Relaxed structures from a DFT study of the aqueous equilibrium [Co(HO2)(H2O)5]²⁺ ⇌ [Co(O2)(H2O)5]⁺ + H⁺; ligand, in any protonation state: peroxide

They can include metastable forms and fragments. Learned potentials proposed many of the starting structures.

A dissolved species (1 Co, 11 H and 7 O atoms, charge +2, singlet), relaxed in B3LYP-D4 in a continuum of water:
19
pbc="F F F"
Co -0.031 -0.068 0.066
O 0.083 1.552 0.947
O 0.089 2.649 0.054
O -0.932 0.72 -1.437
O 1.631 0.282 -0.853
O -0.199 -1.894 -0.708
O -1.723 -0.362 0.935
O 0.985 -0.845 1.511
H 1.034 2.779 -0.156
H -1.892 0.55 -1.441
H -0.821 1.691 -1.323
H 1.619 0.008 -1.789
H 2.385 -0.183 -0.446
H -0.876 -1.962 -1.404
H 0.623 -2.224 -1.111
H -1.758 -1.178 1.467
H -1.916 0.372 1.547
H 1.104 -0.23 2.259
H 0.593 -1.656 1.884

A dissolved species (1 Co, 11 H and 7 O atoms, charge +2, singlet), relaxed in B3LYP-D4 in a continuum of water:
19
pbc="F F F"
Co 0.148 0.021 0.027
O -0.738 -0.587 1.53
O -1.869 0.203 1.85
O 1.62 0.543 1.159
O -1.382 -0.417 -1.061
O 1.233 0.598 -1.539
O -0.575 1.794 0.194
O 0.894 -1.753 -0.151
H -1.285 1.711 0.872
H 0.95 1.448 -1.918
H 1.449 0.263 2.077
H 0.464 -2.389 0.452
H -1.246 -0.242 -2.01
H -2.606 -0.238 1.385
H 1.242 -0.03 -2.283
H 0.072 2.431 0.551
H 2.465 0.131 0.903
H -1.637 -1.355 -0.994
H 0.8 -2.132 -1.045

A dissolved species (1 Co, 11 H and 7 O atoms, charge +2, singlet), relaxed in B3LYP-D4 in a continuum of water:
19
pbc="F F F"
Co 0.045 0.203 0.076
O -0.871 -0.115 1.647
O -1.891 -1.08 1.474
O 1.599 0.57 1.159
O -1.55 -0.068 -0.955
O 1.122 0.621 -1.549
O -0.405 2.079 0.171
O 0.533 -1.661 -0.055
H -1.359 2.219 0.311
H 0.769 1.372 -2.058
H 1.671 -0.022 1.931
H 0.134 -2.123 -0.815
H -1.405 -0.484 -1.824
H -1.444 -1.932 1.644
H 1.205 -0.114 -2.18
H 0.04 2.524 0.916
H 2.437 0.489 0.669
H -2.124 -0.673 -0.434
H 1.494 -1.805 -0.129

A dissolved species (1 Co, 11 H and 7 O atoms, charge +2, singlet), relaxed in B3LYP-D4 in a continuum of water:
19
pbc="F F F"
Co -0.035 0.092 -0.154
O -0.011 -1.517 -1.06
O -0.79 -2.505 -0.412
O 0.692 -0.753 1.421
O 1.72 0.418 -0.885
O -0.042 1.846 0.79
O -1.827 -0.23 0.45
O -0.778 0.982 -1.7
H -0.169 -2.925 0.214
H 1.641 -0.574 1.554
H 0.25 -0.48 2.246
H 2.269 1.03 -0.361
H 2.242 -0.398 -0.993
H 0.744 2.012 1.339
H -0.109 2.605 0.184
H -2.013 0.094 1.35
H -1.943 -1.207 0.46
H -0.203 0.905 -2.483
H -1.637 0.605 -1.962

A dissolved species (1 Co, 11 H and 7 O atoms, charge +2, singlet), relaxed in B3LYP-D4 in a continuum of water:
19
pbc="F F F"
Co -0.224 0.072 -0.012
O 0.566 0.708 1.53
O 1.578 -0.159 2.012
O -1.93 -0.089 0.884
O 1.414 0.206 -1.019
O 0.133 -1.745 0.488
O -0.665 1.904 -0.432
O -1.148 -0.486 -1.688
H 0.875 -1.708 1.133
H 1.861 1.063 -0.885
H -0.734 2.07 -1.39
H -1.858 -1.135 -1.542
H -1.844 -0.515 1.756
H 2.393 0.164 1.582
H -0.013 2.542 -0.088
H -2.332 0.783 1.054
H -0.559 -0.877 -2.357
H 0.413 -2.325 -0.243
H 2.073 -0.473 -0.783

A dissolved species (1 Co, 11 H and 7 O atoms, charge +2, singlet), relaxed in B3LYP-D4 in a continuum of water:
19
pbc="F F F"
Co 0.147 0.168 -0.083
O -1.188 1.366 0.384
O -1.965 0.935 1.492
O -0.062 -0.846 1.529
O -1.108 -0.909 -1.066
O 1.645 -1.006 -0.649
O 0.379 1.26 -1.667
O 1.433 1.308 0.792
H -2.759 0.54 1.082
H -0.867 -0.468 1.957
H -0.242 -1.792 1.38
H -2.035 -0.736 -0.818
H -0.974 -1.87 -0.97
H 1.616 -1.246 -1.592
H 1.713 -1.848 -0.165
H 1.313 1.452 -1.869
H 0.01 0.838 -2.464
H 1.974 0.837 1.451
H 0.969 2.015 1.278

A dissolved species (1 Co, 11 H and 7 O atoms, charge +2, singlet), relaxed in B3LYP-D4 in a continuum of water:
19
pbc="F F F"
Co 0.021 0.191 0.036
O 0.283 0.311 -1.794
O -0.61 -0.496 -2.546
O -0.957 1.855 -0.036
O 1.019 -1.451 0.114
O -1.657 -0.723 -0.167
O -0.186 0.209 2.01
O 1.687 1.167 0.189
H -0.092 -1.302 -2.739
H -0.69 2.503 0.642
H -0.809 2.286 -0.898
H 0.631 -2.131 0.696
H 1.124 -1.869 -0.76
H -1.697 -1.583 0.29
H -1.715 -0.916 -1.133
H -1.021 -0.172 2.333
H 0.522 -0.247 2.498
H 1.703 1.8 0.93
H 2.444 0.569 0.333

A dissolved species (1 Co, 11 H and 7 O atoms, charge +2, singlet), relaxed in B3LYP-D4 in a continuum of water:
19
pbc="F F F"
Co 0.166 -0.164 -0.075
O 1.763 0.72 -0.368
O 1.837 1.929 0.361
O 0.101 0.475 1.733
O 1.194 -1.688 0.538
O 0.32 -0.875 -1.863
O -0.821 1.362 -0.723
O -1.526 -1.195 0.153
H 1.437 2.594 -0.233
H 0.624 1.307 1.754
H -0.793 0.686 2.058
H 1.267 -1.709 1.509
H 0.814 -2.547 0.278
H 0.775 -0.266 -2.473
H -0.536 -1.088 -2.277
H -1.417 1.758 -0.061
H -1.378 1.162 -1.498
H -1.513 -1.82 0.9
H -2.315 -0.641 0.286

A dissolved species (1 Co, 11 H and 7 O atoms, charge +2, quintet), relaxed in B3LYP-D4 in a continuum of water:
19
pbc="F F F"
Co 0.021 -0.123 -0.006
O 2.302 1.702 0.647
O 2.045 0.427 0.495
O 0.628 -2.112 -0.095
O -0.22 2.025 0.087
O -1.996 -0.526 -0.413
O 0.336 0.145 -2.066
O -0.378 -0.197 2.047
H 1.418 2.167 0.489
H 0.065 -2.734 -0.584
H 0.841 -2.548 0.747
H -0.486 2.477 -0.733
H -0.806 2.358 0.789
H -2.275 -0.433 -1.339
H -2.343 -1.384 -0.117
H 1.249 0.339 -2.336
H 0.036 -0.573 -2.647
H 0.363 -0.007 2.646
H -0.798 -1.003 2.391

A dissolved species (1 Co, 11 H and 7 O atoms, charge +2, quintet), relaxed in B3LYP-D4 in a continuum of water:
19
pbc="F F F"
Co 0.088 0.053 0.21
O -2.316 1.777 -0.294
O -1.295 1.689 0.521
O -1.272 -0.329 -1.425
O 1.161 0.631 1.902
O -1.087 -1.22 1.381
O 1.187 1.313 -1.046
O 1.41 -1.547 -0.137
H 1.067 -2.275 -0.68
H -1.739 -1.183 -1.416
H -1.995 -1.396 1.083
H 1.662 1.461 1.844
H 2.109 1.489 -0.798
H -2.201 1.01 -0.942
H 2.273 -1.318 -0.52
H 1.77 -0.024 2.28
H -0.707 -2.085 1.607
H 0.795 2.178 -1.248
H -0.909 -0.225 -2.322

A dissolved species (1 Co, 11 H and 7 O atoms, charge +2, quintet), relaxed in B3LYP-D4 in a continuum of water:
19
pbc="F F F"
Co 0.022 0.116 0.168
O -2.62 -0.366 -1.123
O -2.116 0.07 0.007
O -0.047 2.091 -0.522
O -0.125 -0.536 -1.892
O 0.085 -1.943 0.622
O -0.231 0.613 2.165
O 2.11 0.205 0.254
H -1.821 -0.552 -1.713
H 0.648 2.684 -0.191
H -0.883 2.566 -0.389
H 0.288 -1.386 -2.122
H 0.158 0.102 -2.57
H 0.959 -2.343 0.764
H -0.46 -2.232 1.373
H -1.082 0.999 2.432
H -0.022 -0.066 2.828
H 2.552 0.604 -0.514
H 2.582 -0.626 0.425

A dissolved species (1 Co, 11 H and 7 O atoms, charge +2, quintet), relaxed in B3LYP-D4 in a continuum of water:
19
pbc="F F F"
Co -0.001 0.177 -0.052
O -2.754 -0.964 -0.138
O -2.137 0.182 -0.296
O -0.086 2.155 -0.695
O 0.306 -0.455 -2.033
O -0.363 -1.91 0.395
O -0.313 0.672 1.958
O 2.068 0.051 0.257
H -2.029 -1.626 0.099
H -0.416 2.81 -0.058
H 0.725 2.533 -1.073
H -0.012 0.14 -2.732
H 1.217 -0.686 -2.278
H 0.071 -2.565 -0.178
H -0.206 -2.197 1.311
H -1.24 0.718 2.247
H 0.139 0.116 2.615
H 2.631 0.428 -0.44
H 2.403 0.42 1.091

A dissolved species (1 Co, 11 H and 7 O atoms, charge +2, quintet), relaxed in B3LYP-D4 in a continuum of water:
19
pbc="F F F"
Co -0.056 0.024 0.096
O 2.908 0.439 0.015
O 1.887 0.604 0.82
O 0.29 -1.871 0.911
O -1.881 -0.647 -0.686
O 1.127 -0.526 -1.625
O -0.367 1.848 -0.908
O -0.86 0.792 1.855
H 2.518 0.03 -0.822
H -0.407 -2.243 1.475
H 1.121 -1.989 1.401
H -2.51 -1.035 -0.055
H -2.393 -0.005 -1.206
H 0.917 -0.076 -2.462
H 1.176 -1.476 -1.828
H -1.243 2.255 -0.804
H 0.275 2.552 -0.717
H -1.804 1.02 1.859
H -0.697 0.302 2.678

A dissolved species (1 Co, 13 H and 8 O atoms, charge +2, quintet), relaxed in B3LYP-D4 in a continuum of water:
22
pbc="F F F"
Co -0.009 -0.064 -0.046
O -2.449 -0.2 1.962
O -1.988 -0.729 0.857
O -0.368 1.202 2.025
O -1.432 -0.129 -1.708
O 0.042 2.043 -0.571
O 1.71 -0.373 1.253
O 1.582 -0.088 -1.585
O 0.074 -2.242 -0.043
H -1.727 0.479 2.226
H -0.407 2.172 1.978
H 0.304 0.989 2.694
H -1.087 0.195 -2.555
H -1.792 -1.011 -1.898
H 0.203 2.193 -1.517
H -0.781 2.522 -0.378
H 2.307 0.393 1.285
H 2.27 -1.119 0.983
H 1.257 -0.125 -2.499
H 2.195 -0.836 -1.503
H 0.814 -2.594 -0.563
H -0.717 -2.68 -0.396

A dissolved species (1 Co, 11 H and 7 O atoms, charge +2, quintet), relaxed in B3LYP-D4 in a continuum of water:
19
pbc="F F F"
Co -0.136 -0.119 -0.037
O -0.593 1.164 -1.706
O 0.023 2.319 -1.766
O -1.513 0.819 1.247
O 1.394 -0.955 -1.193
O -1.582 -1.44 -0.734
O 1.186 1.528 0.426
O 0.369 -1.344 1.594
H 0.629 2.334 -0.957
H -2.081 1.495 0.843
H -2.111 0.233 1.74
H 1.501 -0.608 -2.093
H 1.404 -1.923 -1.278
H -1.382 -1.929 -1.55
H -1.932 -2.094 -0.107
H 1.042 1.988 1.271
H 2.139 1.339 0.375
H 1.147 -1.915 1.481
H 0.497 -0.89 2.443

A dissolved species (1 Co, 11 H and 7 O atoms, charge +2, quintet), relaxed in B3LYP-D4 in a continuum of water:
19
pbc="F F F"
Co -0.159 -0.084 -0.039
O -1.047 1.64 -0.97
O -0.323 2.73 -1.032
O -1.952 -1.099 -0.315
O 0.857 -1.705 0.818
O 0.498 -0.63 -1.955
O 1.489 1.296 0.175
O -0.72 0.525 1.895
H 0.57 -2.592 0.546
H 1.126 -1.368 -2.008
H 1.771 1.502 1.083
H -2.17 -1.373 -1.222
H -1.09 -0.161 2.474
H 0.559 2.483 -0.604
H 0.868 0.076 -2.509
H -1.337 1.274 1.946
H -2.128 -1.869 0.25
H 0.891 -1.725 1.789
H 2.297 1.079 -0.322

A dissolved species with 12 outer waters (1 Co, 35 H and 19 O atoms, charge +2, quintet), relaxed in B3LYP-D4 in a continuum of water:
55
pbc="F F F"
Co 1.54 0.526 0.455
O 3.415 2.615 1.498
O 3.384 1.307 1.403
O 2.097 -1.527 0.48
O 1.16 2.654 0.366
O -0.323 0.076 -0.38
O 2.486 0.68 -1.425
O 0.912 0.211 2.404
H 2.526 2.915 1.073
H 2.018 -1.862 -0.443
H 1.418 -2.005 1.017
H 1.08 2.921 -0.588
H 0.347 2.989 0.84
H -0.514 0.433 -1.288
H -0.673 -0.849 -0.371
H 2.128 1.43 -1.947
H 2.302 -0.149 -1.93
H 0.55 0.926 2.989
H 0.388 -0.615 2.504
O -1.682 -2.264 -0.195
H -2.561 -1.822 -0.279
H -1.655 -2.953 -0.876
O -0.944 1.072 -2.801
H -1.94 1.079 -2.792
H -0.692 0.495 -3.539
O 0.129 2.295 3.915
H -0.349 2.832 3.243
H -0.521 2.12 4.612
O -2.335 1.068 1.222
H -2.246 0.651 2.093
H -1.561 0.736 0.703
O 1.029 2.873 -2.293
H 1.13 3.632 -2.886
H 0.225 2.379 -2.586
O -1.029 3.413 1.689
H -1.667 2.683 1.493
H -1.487 4.248 1.508
O -0.024 -2.32 2.032
H -0.104 -3.098 2.632
H -0.72 -2.412 1.346
O -3.632 0.936 -2.647
H -3.801 0.397 -1.837
H -4.079 1.781 -2.487
O 3.941 -3.216 -3.546
H 3.876 -4.181 -3.465
H 3.976 -3.054 -4.502
O 1.96 -1.861 -2.252
H 1.105 -2.068 -2.659
H 2.638 -2.377 -2.756
O -3.87 -0.594 -0.353
H -3.486 0.033 0.308
H -4.75 -0.829 -0.021
O -0.144 -4.458 3.775
H 0.042 -5.312 3.354
H -1.01 -4.579 4.195

A dissolved species (1 Co, 10 H and 7 O atoms, charge +1, singlet), relaxed in B3LYP-D4 in a continuum of water:
18
pbc="F F F"
Co -0.057 -0.059 -0.173
O 1.79 -0.061 0.005
O 2.204 0.594 1.209
O -0.054 -1.989 -0.004
O -0.053 1.88 -0.304
O -0.343 0.135 1.781
O -2.038 -0.071 -0.428
O 0.115 -0.2 -2.007
H 1.059 -0.15 -2.222
H 0.802 -2.27 0.369
H 0.058 2.109 -1.245
H -2.49 -0.787 0.051
H -0.631 -0.682 2.223
H 2.309 1.526 0.941
H -0.909 2.265 -0.043
H -0.073 -2.36 -0.907
H -2.244 -0.214 -1.368
H 0.557 0.332 2.123

A dissolved species (1 Co, 8 H and 6 O atoms, charge +1, singlet), relaxed in B3LYP-D4 in a continuum of water:
15
pbc="F F F"
Co 0.161 0.337 -0.188
O 0.869 1.959 -0.701
O -0.061 1.445 -1.64
O -0.913 -1.338 -0.36
O 1.639 -0.587 -1.028
O -1.258 1.248 0.765
O 0.9 -0.247 1.578
H -1.791 -1.207 -0.758
H -1.075 -1.794 0.484
H 1.346 -1.188 -1.737
H 2.234 0.055 -1.455
H -2.045 0.693 0.916
H -1.57 2.017 0.255
H 0.255 -0.264 2.305
H 1.31 -1.129 1.567

A dissolved species (1 Co, 10 H and 7 O atoms, charge +1, singlet), relaxed in B3LYP-D4 in a continuum of water:
18
pbc="F F F"
Co -0.034 0.004 0.08
O 1.792 0.098 0.353
O 2.36 1.036 -0.575
O 0.087 -1.919 0.305
O -0.117 1.935 0.002
O -0.379 0.126 2.044
O -2.007 -0.092 -0.183
O 0.22 -0.058 -1.755
H 0.298 -0.986 -2.026
H 0.97 -2.245 0.054
H 0.777 2.211 -0.299
H -2.474 -0.665 0.449
H 0.136 -0.522 2.555
H 2.014 0.685 -1.43
H -0.741 2.253 -0.674
H -0.551 -2.424 -0.231
H -2.222 -0.433 -1.068
H -0.13 0.996 2.401

A dissolved species (1 Co, 10 H and 7 O atoms, charge +1, singlet), relaxed in B3LYP-D4 in a continuum of water:
18
pbc="F F F"
Co -0.028 -0.044 0.079
O 1.787 0.006 0.429
O 2.436 0.838 -0.546
O -0.008 -1.973 0.335
O -0.031 1.882 -0.071
O -0.424 0.173 2.019
O -1.989 -0.074 -0.268
O 0.333 -0.306 -1.721
H -0.159 0.35 -2.239
H 0.892 -2.259 0.577
H 0.866 2.124 -0.385
H -2.515 -0.395 0.485
H -0.425 -0.668 2.507
H 2.092 0.444 -1.383
H -0.657 2.221 -0.735
H -0.187 -2.402 -0.522
H -2.227 -0.643 -1.02
H 0.246 0.726 2.458

A dissolved species (1 Co, 10 H and 7 O atoms, charge +1, singlet), relaxed in B3LYP-D4 in a continuum of water:
18
pbc="F F F"
Co -0.004 -0.011 0.087
O 1.654 -0.765 -0.234
O 1.545 -1.687 -1.333
O -0.3 0.154 -1.736
O -0.806 -1.772 0.052
O -1.784 0.798 0.462
O 0.868 1.714 0.246
O 0.227 -0.23 2.057
H 1.06 -1.128 -1.989
H -0.01 1.033 -2.025
H -1.678 -1.77 -0.381
H -0.221 -2.316 -0.518
H -2.096 1.324 -0.295
H -1.804 1.392 1.232
H 0.322 2.463 -0.052
H 1.682 1.741 -0.289
H 0.326 -1.163 2.317
H 1.019 0.221 2.398

A dissolved species (1 Co, 10 H and 7 O atoms, charge +1, singlet), relaxed in B3LYP-D4 in a continuum of water:
18
pbc="F F F"
Co -0.006 0.043 -0.103
O 1.276 1.082 -0.941
O 2.56 0.453 -0.79
O -1.21 0.289 -1.68
O 1.14 -0.233 1.329
O 0.71 -1.528 -0.976
O -0.77 1.662 0.639
O -1.4 -1.076 0.777
H -2.053 0.722 -1.461
H -1.448 -0.55 -2.11
H 2.565 0.281 0.184
H 0.988 0.458 1.991
H 0.704 -2.311 -0.398
H 1.655 -1.323 -1.146
H -1.113 1.562 1.545
H -0.102 2.371 0.679
H -2.301 -0.713 0.738
H -1.197 -1.19 1.722

A dissolved species (1 Co, 10 H and 7 O atoms, charge +1, singlet), relaxed in B3LYP-D4 in a continuum of water:
18
pbc="F F F"
Co -0.043 0.082 0.179
O -2.139 -1.415 -0.59
O -1.605 -0.816 0.601
O -0.629 1.628 1.208
O 1.661 1.052 -0.189
O 0.746 -0.643 1.856
O -0.893 0.828 -1.292
O 0.56 -1.471 -0.8
H -1.276 1.385 1.895
H -1.112 2.21 0.593
H 2.393 0.476 -0.47
H 1.56 1.71 -0.898
H 1.647 -0.321 2.035
H 0.814 -1.613 1.843
H -0.324 0.724 -2.071
H -2.15 -0.637 -1.198
H 1.053 -1.258 -1.612
H -0.263 -1.921 -1.091

A dissolved species (1 Co, 8 H and 6 O atoms, charge +1, singlet), relaxed in B3LYP-D4 in a continuum of water:
15
pbc="F F F"
Co -0.106 -0.301 -0.285
O -0.814 -1.654 -1.317
O -0.257 -0.606 -2.093
O -1.825 0.591 -0.261
O 0.872 1.395 0.104
O -0.335 -0.685 1.667
O 1.583 -1.24 -0.187
H -1.769 1.541 -0.054
H 0.709 1.747 0.997
H -0.912 -0.064 2.144
H 1.598 -1.997 -0.8
H 0.5 -0.706 2.166
H 0.662 2.123 -0.507
H -2.246 0.536 -1.138
H 2.34 -0.679 -0.436

A dissolved species (1 Co, 10 H and 7 O atoms, charge +1, singlet), relaxed in B3LYP-D4 in a continuum of water:
18
pbc="F F F"
Co -0.13 0.054 0.156
O -0.037 -2.618 0.454
O -0.844 -1.502 0.86
O 0.557 1.779 -0.561
O 1.529 -0.451 0.814
O -0.494 0.911 1.868
O 0.135 -0.832 -1.539
O -1.957 0.616 -0.412
H 1.505 1.902 -0.382
H 0.455 1.886 -1.523
H 2.196 -0.334 0.12
H 0.848 -2.337 0.784
H 0.285 0.783 2.438
H -0.597 1.876 1.78
H 0.982 -0.609 -1.965
H 0.19 -1.787 -1.308
H -2.03 0.756 -1.372
H -2.595 -0.091 -0.211

A dissolved species (1 Co, 10 H and 7 O atoms, charge +1, singlet), relaxed in B3LYP-D4 in a continuum of water:
18
pbc="F F F"
Co -0.03 0.087 -0.271
O -1.806 -0.432 -0.468
O -2.393 -0.802 0.783
O -0.5 1.893 -0.808
O 1.865 0.718 -0.164
O 0.441 -1.713 0.276
O 0.202 -0.411 -2.04
O -0.348 0.625 1.613
H 2.019 1.365 0.546
H 0.331 0.314 2.236
H 0.68 -2.198 -0.536
H -0.442 1.938 -1.78
H 1.067 -0.076 -2.323
H -2.208 -1.758 0.852
H 1.213 -1.777 0.866
H -1.176 0.147 1.843
H 2.521 0.014 -0.024
H -1.436 2.066 -0.6

A dissolved species (1 Co, 10 H and 7 O atoms, charge +1, quintet), relaxed in B3LYP-D4 in a continuum of water:
18
pbc="F F F"
Co -0.04 0.051 -0.018
O -1.194 0.833 -2.583
O -1.337 1.077 -1.294
O 1.256 -1.057 1.269
O -1.459 -1.545 0.044
O 1.494 1.539 -0.037
O 0.747 -0.719 -1.824
O -0.928 0.97 1.666
H 2.121 -1.282 0.89
H 0.898 -1.893 1.609
H -1.84 -1.744 0.915
H -2.219 -1.423 -0.549
H 1.424 2.191 -0.752
H 1.586 2.059 0.778
H 0.136 -0.225 -2.441
H 1.647 -0.426 -2.036
H -0.448 0.875 2.505
H -1.846 0.719 1.859

A dissolved species (1 Co, 8 H and 6 O atoms, charge +1, quintet), relaxed in B3LYP-D4 in a continuum of water:
15
pbc="F F F"
Co -0.212 -0.013 -0.355
O -1.039 -1.242 -1.855
O -1.109 0.015 -2.259
O 0.704 -1.333 0.971
O -2.086 -0.103 0.639
O 0.039 1.905 0.401
O 1.657 0.229 -1.377
H 1.57 -1.107 1.35
H 0.172 -1.693 1.7
H -2.062 0.004 1.604
H -2.595 -0.914 0.48
H 0.877 2.368 0.234
H -0.198 2.09 1.324
H 2.444 0.243 -0.809
H 1.839 -0.449 -2.048

A dissolved species (1 Co, 10 H and 7 O atoms, charge +1, quintet), relaxed in B3LYP-D4 in a continuum of water:
18
pbc="F F F"
Co -0.084 0.061 0.039
O -1.252 0.906 -2.499
O -1.411 1.087 -1.202
O 1.224 -1.086 1.271
O -1.443 -1.592 0.002
O 1.393 1.621 0.196
O 0.751 -0.588 -1.792
O -1.045 0.928 1.698
H 2.174 -0.991 1.094
H 1.057 -2.043 1.277
H -1.798 -1.868 0.863
H -2.22 -1.442 -0.561
H 2.256 1.382 -0.181
H 1.135 2.433 -0.27
H 0.116 -0.102 -2.392
H 1.636 -0.243 -1.991
H -0.557 0.937 2.538
H -1.933 0.599 1.91

A dissolved species (1 Co, 10 H and 7 O atoms, charge +1, quintet), relaxed in B3LYP-D4 in a continuum of water:
18
pbc="F F F"
Co -0.164 -0.106 -0.038
O -0.66 -2.566 1.454
O -1.016 -1.975 0.33
O 0.58 -0.331 1.954
O 1.462 -1.167 -0.94
O -1.826 0.948 0.769
O 0.918 1.703 -0.334
O -1.092 0.012 -1.933
H 1.547 -0.345 2.022
H 0.281 -1.277 2.07
H 1.793 -1.917 -0.419
H 2.245 -0.635 -1.155
H -1.923 1.874 0.493
H -1.875 0.959 1.739
H 0.623 2.465 0.191
H 0.988 2.025 -1.247
H -1.164 0.893 -2.336
H -0.714 -0.56 -2.621

A dissolved species (1 Co, 8 H and 6 O atoms, charge +1, quintet), relaxed in B3LYP-D4 in a continuum of water:
15
pbc="F F F"
Co 0.063 0.266 0.136
O 1.289 1.887 0.194
O 2.568 1.598 0.036
O 1.746 -0.906 0.072
O -1.049 0.721 1.793
O -0.94 0.78 -1.577
O -1.08 -1.574 0.131
H 1.864 -1.571 -0.626
H 2.434 -0.201 -0.052
H -0.663 1.325 2.449
H -1.476 0.006 2.294
H -1.48 0.104 -2.02
H -0.45 1.246 -2.275
H -2.034 -1.468 -0.017
H -0.791 -2.215 -0.538

A dissolved species (1 Co, 10 H and 7 O atoms, charge +1, quintet), relaxed in B3LYP-D4 in a continuum of water:
18
pbc="F F F"
Co -0.021 -0.038 -0.029
O 2.262 0.14 -1.84
O 1.729 -0.692 -0.966
O -1.829 0.611 0.894
O 0.976 0.945 1.584
O -0.183 -1.86 1.043
O 0.276 1.693 -1.208
O -1.129 -0.925 -1.627
H -2.644 0.414 0.405
H -1.873 1.559 1.1
H 1.945 0.956 1.515
H 0.785 0.61 2.475
H -0.097 -1.816 2.009
H 0.414 -2.57 0.758
H 0.496 2.498 -0.713
H 1.122 1.392 -1.647
H -1.659 -1.702 -1.385
H -0.571 -1.215 -2.368

A dissolved species (1 Co, 8 H and 6 O atoms, charge +1, quintet), relaxed in B3LYP-D4 in a continuum of water:
15
pbc="F F F"
Co -0.075 -0.183 -0.344
O -0.932 0.021 -2.272
O -0.659 -1.253 -2.048
O -1.889 -0.883 0.558
O 1.783 0.37 -1.201
O -0.38 1.665 0.569
O 0.957 -1.377 1.009
H -2.228 -0.35 1.296
H -2.633 -0.961 -0.062
H 1.722 0.945 -1.981
H 2.426 0.798 -0.612
H 0.3 2.348 0.452
H -0.635 1.694 1.506
H 0.455 -1.779 1.737
H 1.787 -1.053 1.394

A dissolved species with 12 outer waters (1 Co, 34 H and 19 O atoms, charge +1, quintet), relaxed in B3LYP-D4 in a continuum of water:
54
pbc="F F F"
Co -0.189 -0.215 1.49
O -0.286 -2.633 3.173
O -0.786 -2.156 2.049
O 0.55 -0.203 3.564
O 1.637 -1.092 0.92
O -1.956 0.765 2.22
O 0.605 1.685 0.948
O -1.247 -0.484 -0.281
H 1.505 -0.044 3.636
H 0.418 -1.183 3.705
H 1.712 -2.075 0.881
H 2.175 -0.755 0.165
H -2.06 1.638 1.776
H -1.91 0.957 3.187
H -0.124 2.345 0.946
H 0.964 1.721 0.023
H -1.658 0.316 -0.693
H -0.872 -1.007 -1.032
O -0.29 -1.712 -2.509
H 0.591 -2.16 -2.369
H -0.868 -2.373 -2.919
O 0.134 -5.129 2.129
H -0.091 -4.343 2.682
H 0.512 -5.775 2.744
O -4.832 1.247 -2.476
H -5.29 0.58 -1.941
H -5.399 2.033 -2.42
O 1.978 -3.805 0.597
H 1.334 -4.351 1.116
H 2.855 -4.089 0.897
O -2.264 1.694 -1.59
H -3.181 1.544 -1.919
H -1.659 1.539 -2.351
O 2.127 -2.769 -2.022
H 2.045 -3.22 -1.154
H 2.575 -1.92 -1.812
O -1.786 3.041 0.694
H -2.011 2.691 -0.204
H -2.163 3.931 0.755
O -0.329 0.882 -3.367
H -0.236 0.993 -4.325
H -0.299 -0.092 -3.193
O -1.476 1.078 4.918
H -0.615 0.689 4.641
H -1.27 1.986 5.188
O 3.12 -0.288 -1.235
H 2.631 0.553 -1.445
H 4.042 -0.039 -1.078
O 1.539 1.834 -1.599
H 1.897 2.715 -1.861
H 0.881 1.574 -2.287
O 2.622 4.281 -2.257
H 2.303 4.641 -3.1
H 2.396 4.962 -1.603
